Relaxed crystal structures

NaPtSb (P63mc), relaxed in r2SCAN+rVV10:
{"group": "P6_3mc", "cell": {"a": 4.65, "c": 6.319}, "sites": [["Na", "2a", 0, 0, 0], ["Pt", "2b", "1/3", "2/3", 0.2137], ["Sb", "2b", "1/3", "2/3", 0.7724]]}

NiSbS (P213), relaxed in r2SCAN+rVV10:
{"group": "P2_13", "cell": {"a": 5.908}, "sites": [["Ni", "4a", 0.9825, 0.9825, 0.9825], ["Sb", "4a", 0.6279, 0.6279, 0.6279], ["S", "4a", 0.3806, 0.3806, 0.3806]]}

LaSbS (P4/nmm), relaxed in r2SCAN+rVV10:
{"group": "P4/nmm", "origin": 2, "cell": {"a": 4.178, "c": 9.032}, "sites": [["Sb", "2a", 0.75, 0.25, 0], ["La", "2c", 0.25, 0.25, 0.3067], ["S", "2c", 0.25, 0.25, 0.6289]]}

ThSbAs (P4/nmm), relaxed in r2SCAN+rVV10:
{"group": "P4/nmm", "origin": 2, "cell": {"a": 4.232, "c": 8.848}, "sites": [["Sb", "2a", 0.75, 0.25, 0], ["Th", "2c", 0.25, 0.25, 0.3012], ["As", "2c", 0.25, 0.25, 0.6383]]}

LaSbSe (P4/nmm), relaxed in r2SCAN+rVV10:
{"group": "P4/nmm", "origin": 2, "cell": {"a": 4.251, "c": 9.254}, "sites": [["Sb", "2a", 0.75, 0.25, 0], ["La", "2c", 0.25, 0.25, 0.2974], ["Se", "2c", 0.25, 0.25, 0.6294]]}

ThSbSe (P4/nmm), relaxed in r2SCAN+rVV10:
{"group": "P4/nmm", "origin": 2, "cell": {"a": 4.266, "c": 8.758}, "sites": [["Sb", "2a", 0.75, 0.25, 0], ["Th", "2c", 0.25, 0.25, 0.2865], ["Se", "2c", 0.25, 0.25, 0.632]]}

YSbSe (P4/nmm), relaxed in r2SCAN+rVV10:
{"group": "P4/nmm", "origin": 2, "cell": {"a": 4.128, "c": 8.845}, "sites": [["Sb", "2a", 0.75, 0.25, 0], ["Y", "2c", 0.25, 0.25, 0.2964], ["Se", "2c", 0.25, 0.25, 0.6256]]}

BaSbH (P4/nmm), relaxed in r2SCAN+rVV10:
{"group": "P4/nmm", "origin": 2, "cell": {"a": 4.485, "c": 8.642}, "sites": [["Sb", "2a", 0.75, 0.25, 0], ["Ba", "2c", 0.25, 0.25, 0.3248], ["H", "2b", 0.75, 0.25, 0.5]]}

SrSbH (P4/nmm), relaxed in r2SCAN+rVV10:
{"group": "P4/nmm", "origin": 2, "cell": {"a": 4.394, "c": 7.889}, "sites": [["Sb", "2a", 0.75, 0.25, 0], ["Sr", "2c", 0.25, 0.25, 0.3329], ["H", "2b", 0.75, 0.25, 0.5]]}

SrSbH (P21/m), relaxed in r2SCAN+rVV10:
{"group": "P2_1/m", "cell": {"a": 4.403, "b": 4.419, "c": 7.894, "beta": 88.19}, "sites": [["Sr", "2e", 0.2416, 0.25, 0.1671], ["Sb", "2e", 0.7238, 0.25, 0.499], ["H", "2e", 0.7515, 0.25, -0.0009]]}

BaSbH (P21/m), relaxed in r2SCAN:
{"group": "P2_1/m", "cell": {"a": 4.725, "b": 4.475, "c": 8.587, "beta": 87.2}, "sites": [["Ba", "2e", 0.234, 0.25, 0.1746], ["Sb", "2e", 0.7013, 0.25, 0.488], ["H", "2e", 0.7497, 0.25, 0.9999]]}

LaSbO (P4/nmm), relaxed in r2SCAN:
{"group": "P4/nmm", "origin": 2, "cell": {"a": 4.302, "c": 7.849}, "sites": [["Sb", "2a", 0.75, 0.25, 0], ["La", "2c", 0.25, 0.25, 0.3558], ["O", "2b", 0.75, 0.25, 0.5]]}

SrSbH (P21/m), relaxed in r2SCAN:
{"group": "P2_1/m", "cell": {"a": 4.429, "b": 4.436, "c": 7.942, "beta": 88.16}, "sites": [["Sr", "2e", 0.2415, 0.25, 0.1678], ["Sb", "2e", 0.722, 0.25, 0.4988], ["H", "2e", 0.7514, 0.25, -0.0009]]}

SrSbH (P4/nmm), relaxed in PBEsol:
{"group": "P4/nmm", "origin": 2, "cell": {"a": 4.365, "c": 7.829}, "sites": [["Sr", "2c", 0.25, 0.25, 0.3335], ["Sb", "2a", 0.75, 0.25, 0], ["H", "2b", 0.75, 0.25, 0.5]]}
